Relaxed structures from a DFT study of a free-standing (211) film of 5 cation layers cut from antipolar orthorhombic (Pbca) HfO2; indexed on a 10.0 × 5.2 × 5.0 Å cell, at -1.5% biaxial strain, bare

They can include metastable forms, forms that only their symmetry keeps from distorting, and reference structures, such as a clean host or a free molecule. Many lattices were held, and may come from another functional. Learned potentials proposed many of the starting structures, and made any amorphous part.

A bulk crystal (HfO2), relaxed in r2SCAN+rVV10 with the lattice of the film's plane held:
{"group": "P-1", "cell": {"a": 5.015, "b": 5.184, "c": 9.916, "alpha": 88.97, "beta": 88.94, "gamma": 88.93}, "sites": [["Hf", "2i", 0.2433, 0.5349, 0.1148], ["Hf", "2i", 0.2451, 0.0363, 0.3846], ["Hf", "2i", 0.2552, 0.5349, 0.6139], ["Hf", "2i", 0.2572, 0.0338, 0.8836], ["O", "2i", 0.0029, 0.7377, 0.4759], ["O", "2i", 0.0032, 0.2381, 0.025], ["O", "2i", 0.1326, 0.3779, 0.7913], ["O", "2i", 0.134, 0.8792, 0.7077], ["O", "2i", 0.3638, 0.8766, 0.2079], ["O", "2i", 0.369, 0.3783, 0.2919], ["O", "2i", 0.4964, 0.2376, 0.5244], ["O", "2i", 0.4996, 0.7394, 0.9774]]}

A film (40 Hf and 80 O atoms), relaxed in r2SCAN+rVV10:
120
Lattice="7.145 0 0 0.2421 12.1473 0 0 0 28.3" pbc="T T F"
O 5.086 8.192 6.997
O 4.242 3.273 7.232
O 2.349 9.448 7.187
O 3.21 6.046 7.28
O 6.902 0.219 7.397
O 6.846 5.801 7.446
O 3.504 12.114 7.506
O 1.394 3.158 7.891
O 6.907 9.923 7.945
Hf 4.886 5.002 8.024
Hf 1.576 11.047 8.024
Hf 6.65 7.848 8.147
Hf 3.456 8.109 8.117
Hf 3.202 1.902 8.232
Hf 1.579 5.238 8.225
Hf 5.396 11.286 8.26
Hf 6.987 1.932 8.522
O 1.529 7.289 8.759
O 5.04 1.173 8.857
O 1.489 0.867 9.14
O 4.244 9.855 9.142
O 6.029 3.735 9.215
O 5.164 6.823 9.161
O 3.268 4.766 9.453
O 1.612 10.374 9.924
O 0.721 5.364 10.172
O 6.887 8.291 10.24
O 6.138 11.469 10.18
O 3.353 2.263 10.318
O 3.34 7.914 10.459
O 6.912 1.88 10.619
Hf 1.465 7.149 10.948
O 3.517 11.996 10.959
Hf 4.959 1.03 11.054
Hf 3.334 9.981 11.073
Hf 6.762 3.97 11.169
Hf 5.258 7.3 11.203
Hf 1.667 1.168 11.26
Hf 7.167 10.146 11.333
Hf 3.431 4.113 11.367
O 5.137 5.292 11.45
O 1.516 3.237 11.771
O 5.261 9.397 11.804
O 5.079 2.878 12.057
O 1.71 8.999 12.054
O 2.475 5.841 12.168
O 0.836 11.876 12.184
O 6.985 6.99 12.4
O 5.109 0.22 12.913
O 4.306 7.527 13.149
O 2.501 1.425 13.167
O 3.449 10.397 13.216
O 7.024 4.35 13.299
O 7.045 9.989 13.499
O 3.427 3.99 13.586
O 6.955 1.935 13.901
Hf 1.509 3.127 14.017
Hf 5.132 9.251 13.971
Hf 3.294 6.055 14.108
Hf 7.032 12.089 14.13
Hf 5.333 3.289 14.193
Hf 1.837 9.403 14.17
Hf 3.495 0.093 14.33
Hf 7.118 6.217 14.284
O 1.671 7.409 14.399
O 5.2 5.354 14.715
O 1.824 11.502 14.802
O 1.604 4.994 15.001
O 6.126 7.919 15.134
O 5.42 11.094 15.085
O 4.321 1.817 15.152
O 3.518 9.124 15.388
O 1.642 2.353 15.9
O 6.153 3.503 16.133
O 0.888 9.615 16.117
O 6.917 0.344 16.247
O 3.548 6.466 16.244
O 7.111 6.107 16.53
O 3.609 12.094 16.497
O 3.49 4.052 16.85
Hf 5.196 5.232 16.934
Hf 6.96 8.176 17.04
Hf 1.702 11.345 16.968
Hf 3.369 2.044 17.098
Hf 1.865 5.374 17.131
Hf 3.669 8.314 17.247
Hf 5.535 11.51 17.228
O 5.353 9.495 17.341
Hf 7.162 2.195 17.353
O 1.715 7.463 17.681
O 5.287 1.429 17.841
O 5.274 7.081 17.982
O 1.74 1.053 18.06
O 0.762 3.979 18.128
O 2.731 10.023 18.121
O 7.258 11.117 18.377
O 5.359 4.579 18.848
O 3.463 2.521 19.14
O 2.598 5.609 19.086
O 7.138 8.477 19.16
O 4.625 11.636 19.159
O 3.587 8.171 19.444
O 7.098 2.055 19.541
Hf 1.64 7.412 19.779
Hf 3.474 10.206 20.04
Hf 7.049 4.106 20.075
Hf 5.425 7.443 20.069
Hf 5.171 1.235 20.184
Hf 1.977 1.496 20.154
Hf 3.742 4.343 20.277
Hf 7.293 10.445 20.277
O 7.233 6.187 20.409
O 1.962 11.568 20.355
O 5.365 9.378 20.795
O 1.782 3.544 20.855
O 1.726 9.125 20.903
O 5.417 3.298 21.02
O 4.385 6.071 21.069
O 6.52 12.044 21.113
O 3.542 1.151 21.303

A film (40 Hf and 80 O atoms), relaxed in r2SCAN+rVV10:
120
Lattice="7.145 0 0 0.2421 12.1473 0 0 0 28.5" pbc="T T F"
O 6.195 3.204 7.023
O 3.721 6.266 7.353
O 3.234 0.002 7.543
O 0.14 5.949 7.497
O 1.208 9.373 7.54
O 3.608 3.777 7.66
O 7.068 12.007 7.745
Hf 5.431 4.844 7.842
O 5.539 9.145 7.798
Hf 2.085 5.197 8.188
Hf 7.173 7.907 8.291
Hf 1.784 11.106 8.308
Hf 5.245 11.243 8.361
Hf 3.083 1.991 8.472
Hf 6.818 2.039 8.506
O 1.341 3.284 8.466
Hf 3.87 7.956 8.549
O 1.888 7.244 8.928
O 4.933 1.193 8.957
O 3.619 10.041 9.085
O 1.472 0.929 9.201
O 5.414 6.824 9.158
O 5.809 3.806 9.476
O 2.765 5.207 10.047
O 1.486 10.561 10.195
O 7.106 8.357 10.315
O 5.895 11.288 10.285
O 3.319 2.341 10.487
O 0.166 5.736 10.636
O 3.601 7.918 10.617
O 6.828 1.87 10.691
Hf 1.625 7.029 11.115
O 3.446 12.038 11.109
Hf 4.931 1.034 11.192
Hf 5.528 7.183 11.331
Hf 3.336 9.998 11.251
Hf 1.574 1.189 11.378
Hf 6.669 3.98 11.365
Hf 7.151 10.139 11.526
Hf 3.352 4.123 11.645
O 5.01 5.298 11.753
O 1.421 3.245 11.925
O 5.276 9.33 11.918
O 1.782 8.961 12.17
O 5.053 2.856 12.25
O 0.722 11.936 12.328
O 2.338 5.811 12.526
O 7.009 7.202 12.717
O 5.077 0.216 13.045
O 2.446 1.431 13.299
O 4.312 7.494 13.315
O 3.464 10.393 13.358
O 6.991 4.378 13.484
O 7.066 9.982 13.66
O 3.402 3.976 13.795
O 6.921 1.942 14.092
Hf 5.146 9.198 14.105
Hf 1.468 3.13 14.203
Hf 3.308 6.076 14.34
Hf 1.852 9.386 14.338
Hf 7.004 12.089 14.296
Hf 5.317 3.298 14.389
Hf 3.475 0.101 14.469
Hf 7.128 6.232 14.493
O 1.685 7.419 14.674
O 5.2 5.354 14.925
O 1.811 11.495 14.938
O 1.59 4.981 15.213
O 5.407 11.089 15.227
O 4.302 1.807 15.309
O 6.108 7.922 15.347
O 3.538 9.122 15.542
O 1.631 2.341 16.07
O 6.142 3.495 16.321
O 0.897 9.614 16.28
O 6.91 0.339 16.411
O 3.548 6.461 16.456
O 3.596 12.089 16.648
O 7.105 6.112 16.729
O 3.486 4.046 17.031
Hf 5.194 5.232 17.131
Hf 1.695 11.344 17.125
Hf 6.964 8.185 17.229
Hf 3.361 2.039 17.269
Hf 1.857 5.372 17.323
Hf 3.669 8.323 17.419
Hf 5.523 11.509 17.383
Hf 7.155 2.186 17.532
O 5.35 9.5 17.523
O 1.715 7.467 17.868
O 5.278 1.424 18.005
O 1.737 1.049 18.231
O 5.273 7.088 18.169
O 0.754 3.972 18.309
O 2.727 10.028 18.287
O 7.252 11.115 18.539
O 5.352 4.577 19.039
O 3.458 2.519 19.315
O 2.59 5.603 19.277
O 7.133 8.478 19.346
O 4.617 11.639 19.322
O 3.582 8.175 19.617
O 7.089 2.049 19.714
Hf 1.638 7.411 19.962
Hf 3.47 10.209 20.21
Hf 1.972 1.492 20.326
Hf 7.044 4.102 20.258
Hf 5.418 7.444 20.251
Hf 5.163 1.23 20.356
Hf 7.289 10.445 20.443
Hf 3.737 4.339 20.464
O 1.953 11.569 20.524
O 7.227 6.184 20.586
O 1.775 3.535 21.036
O 5.356 9.382 20.968
O 1.724 9.129 21.078
O 5.414 3.291 21.203
O 4.376 6.072 21.251
O 6.511 12.039 21.283
O 3.535 1.143 21.477
